Relaxed structures: Ag(111) on Al2O3(11−20) (corundum structure)

The metal film is strained to fit the substrate, and the learned potential PET-MAD placed it. DFT then relaxed the substrate's upper half and the film's two nearest planes, with the rest of the film rigid.

The substrate's slab alone (32 Al and 48 O atoms), relaxed in r2SCAN+rVV10:
80
Lattice="0.5206 5.094 0 -13.9717 0 0 0 0 29.3403" pbc="T T F"
O -8.213 5.091 5.5
O -1.228 5.091 5.5
O -10.989 1.808 5.753
O -4.003 1.808 5.753
O -12.941 3.285 5.753
O -5.955 3.285 5.753
Al -9.378 1.327 6.387
Al -2.392 1.327 6.387
Al -7.568 3.762 6.388
Al -0.582 3.762 6.388
Al -12.727 1.606 6.475
Al -5.741 1.606 6.475
Al -11.204 3.486 6.476
Al -4.218 3.486 6.476
O -7.503 1.777 7.043
O -0.517 1.777 7.043
O -9.443 3.316 7.046
O -2.457 3.316 7.046
O -12.226 0 7.277
O -5.24 0 7.277
O -11.966 2.546 7.971
O -4.98 2.546 7.971
O -9.729 0.761 8.097
O -2.744 0.761 8.097
O -7.215 4.333 8.097
O -0.229 4.333 8.097
Al -11.392 1.021 8.821
Al -4.406 1.021 8.821
Al -7.925 1.064 8.76
Al -0.939 1.064 8.76
Al -9.02 4.03 8.76
Al -2.034 4.03 8.76
Al -12.539 4.073 8.82
Al -5.553 4.073 8.82
O -13.216 0.78 9.521
O -6.23 0.78 9.521
O -10.714 4.314 9.521
O -3.728 4.314 9.521
O -8.472 2.547 9.713
O -1.486 2.547 9.713
O -8.732 0 10.282
O -1.747 0 10.282
O -10.975 1.76 10.479
O -3.99 1.76 10.479
O -12.955 3.334 10.479
O -5.969 3.334 10.479
Al -12.799 1.524 11.158
Al -9.279 1.482 11.224
Al -5.813 1.524 11.158
Al -2.293 1.482 11.224
Al -11.131 3.57 11.157
Al -7.666 3.611 11.224
Al -4.145 3.57 11.157
Al -0.68 3.611 11.224
O -7.477 1.785 11.88
O -0.491 1.785 11.88
O -9.468 3.308 11.88
O -2.482 3.308 11.88
O -12.226 0 12.009
O -5.24 0 12.009
O -11.965 2.546 12.713
O -4.979 2.546 12.713
O -9.702 0.769 12.938
O -2.716 0.769 12.938
O -7.243 4.324 12.94
O -0.257 4.324 12.94
Al -11.463 0.94 13.507
Al -4.478 0.94 13.507
Al -12.466 4.152 13.507
Al -5.481 4.152 13.507
Al -7.828 1.214 13.594
Al -0.842 1.214 13.594
Al -9.116 3.877 13.595
Al -2.131 3.877 13.595
O -13.203 0.734 14.23
O -6.217 0.734 14.23
O -10.727 4.358 14.23
O -3.741 4.358 14.23
O -8.472 2.545 14.48
O -1.486 2.545 14.48

The strained film alone (40 Ag atoms), relaxed in r2SCAN+rVV10:
40
Lattice="0.5206 5.094 0 -13.9717 0 0 0 0 29.3403" pbc="T T F"
Ag -13.902 0.506 16.672
Ag -11.107 0.506 16.672
Ag -8.313 0.506 16.672
Ag -5.519 0.506 16.672
Ag -2.724 0.506 16.672
Ag -12.244 3.053 16.672
Ag -9.45 3.053 16.672
Ag -6.656 3.053 16.672
Ag -3.861 3.053 16.672
Ag -1.067 3.053 16.672
Ag -13.582 2.11 19.014
Ag -10.788 2.11 19.014
Ag -7.994 2.11 19.014
Ag -5.199 2.11 19.014
Ag -2.405 2.11 19.014
Ag -11.925 4.657 19.014
Ag -9.131 4.657 19.014
Ag -6.336 4.657 19.014
Ag -3.542 4.657 19.014
Ag -0.748 4.657 19.014
Ag -12.115 1.17 21.344
Ag -9.32 1.17 21.344
Ag -6.526 1.17 21.344
Ag -3.732 1.17 21.344
Ag -0.937 1.17 21.344
Ag -13.252 3.717 21.344
Ag -10.457 3.717 21.344
Ag -7.663 3.717 21.344
Ag -4.869 3.717 21.344
Ag -2.074 3.717 21.344
Ag -13.599 0.321 23.697
Ag -10.804 0.321 23.697
Ag -8.01 0.321 23.697
Ag -5.216 0.321 23.697
Ag -2.421 0.321 23.697
Ag -11.941 2.868 23.697
Ag -9.147 2.868 23.697
Ag -6.353 2.868 23.697
Ag -3.558 2.868 23.697
Ag -0.764 2.868 23.697
